Relaxed surfaces of MgPtSb (F-43m)

Miller indices refer to the conventional cell with roughly a = 6.3 Å. A slab's termination, or an adsorbate's site, needn't be the most stable one. Unless it was free, the lattice is the bulk crystal's, which may come from another functional.

A (111) slab with C added as an adsorbate (1 C, 6 Mg, 6 Pt and 6 Sb atoms), relaxed in RPBE with the first 9 atoms held:
19
Lattice="0 7.846 0 -6.7948 3.923 0 0 0 19.8679" pbc="T T F"
Mg -4.53 2.615 6.061
Mg 0 2.615 6.061
Mg -2.265 6.538 6.061
Pt -2.265 1.308 6.835
Pt -4.53 5.231 6.835
Pt 0 5.231 6.835
Sb 0 0 7.759
Sb -2.265 3.923 7.759
Sb -4.53 7.846 7.759
Mg -4.462 5.212 9.537
Mg -0.058 5.331 9.612
Mg -2.37 9.176 9.667
Pt -2.344 3.955 10.508
Pt -6.784 4.152 10.537
Pt -4.795 7.692 10.613
C -6.081 6.005 10.896
Sb -2.229 6.634 11.388
Sb -4.561 10.409 11.428
Sb -0.281 3.432 12.183

A (111) slab with C added as an adsorbate (1 C, 6 Mg, 6 Pt and 6 Sb atoms), relaxed in RPBE with the first 9 atoms held:
19
Lattice="0 7.846 0 -6.7948 3.923 0 0 0 19.8679" pbc="T T F"
Sb -4.53 2.615 5.967
Sb 0 2.615 5.967
Sb -2.265 6.538 5.967
Pt 0 0 6.835
Pt -2.265 3.923 6.835
Pt -4.53 7.846 6.835
Mg -2.265 1.308 7.759
Mg -4.53 5.231 7.759
Mg 0 5.231 7.759
Sb -2.277 3.895 9.593
Sb -4.56 7.849 9.593
Sb -0.21 7.724 9.651
Pt -0.052 5.102 10.502
Pt -4.397 5.307 10.518
Pt -2.403 9.173 10.502
Mg -2.224 6.562 11.44
Mg -0.123 2.541 11.482
C -5.836 4.477 11.518
Mg -4.656 10.392 11.482

A (111) slab (6 Mg, 6 Pt and 6 Sb atoms), relaxed in RPBE with the first 9 atoms held:
18
Lattice="0 7.846 0 -6.7948 3.923 0 0 0 19.8679" pbc="T T F"
Mg -4.53 2.615 6.061
Mg 0 2.615 6.061
Mg -2.265 6.538 6.061
Pt -2.265 1.308 6.835
Pt -4.53 5.231 6.835
Pt 0 5.231 6.835
Sb 0 0 7.759
Sb -2.265 3.923 7.759
Sb -4.53 7.846 7.759
Mg -2.272 1.318 9.631
Mg -4.538 5.242 9.631
Mg -0.007 5.241 9.631
Pt -0.008 0.012 10.511
Pt -2.273 3.935 10.51
Pt -4.539 7.857 10.51
Sb -4.537 2.626 11.384
Sb -0.008 2.629 11.389
Sb -2.274 6.55 11.384

A (111) slab with CH3 added as an adsorbate (1 C, 3 H, 6 Mg, 6 Pt and 6 Sb atoms), relaxed in RPBE with the first 9 atoms held:
22
Lattice="0 7.846 0 -6.7948 3.923 0 0 0 19.8679" pbc="T T F"
Mg -4.53 2.615 6.061
Mg 0 2.615 6.061
Mg -2.265 6.538 6.061
Pt -2.265 1.308 6.835
Pt -4.53 5.231 6.835
Pt 0 5.231 6.835
Sb 0 0 7.759
Sb -2.265 3.923 7.759
Sb -4.53 7.846 7.759
Mg -4.516 5.222 9.631
Mg 0 5.247 9.631
Mg -2.279 9.146 9.631
Pt -2.285 3.935 10.511
Pt 0 7.823 10.511
Pt -4.509 7.858 10.511
Sb 0 2.615 11.309
Sb -4.53 2.615 11.394
Sb -2.265 6.538 11.394
C 0 2.615 13.506
H -0.906 2.103 13.847
H -5.899 6.01 13.847
H -6.785 7.579 13.847

A (111) slab with CH3 added as an adsorbate (1 C, 3 H, 6 Mg, 6 Pt and 6 Sb atoms), relaxed in RPBE with the first 9 atoms held:
22
Lattice="0 7.846 0 -6.7948 3.923 0 0 0 19.8679" pbc="T T F"
Sb -4.53 2.615 5.967
Sb 0 2.615 5.967
Sb -2.265 6.538 5.967
Pt 0 0 6.835
Pt -2.265 3.923 6.835
Pt -4.53 7.846 6.835
Mg -2.265 1.308 7.759
Mg -4.53 5.231 7.759
Mg 0 5.231 7.759
Sb -2.292 3.885 9.623
Sb -0.046 7.842 9.623
Sb -4.495 7.866 9.632
Pt -4.562 5.221 10.438
Pt -0.024 5.208 10.438
Pt -2.324 9.119 10.741
Mg -6.79 6.541 11.252
Mg -2.287 6.465 11.259
Mg -4.605 10.479 11.259
C -1.593 1.696 12.808
H -0.635 1.213 13.09
H -1.532 2.766 13.09
H -2.333 9.115 13.498
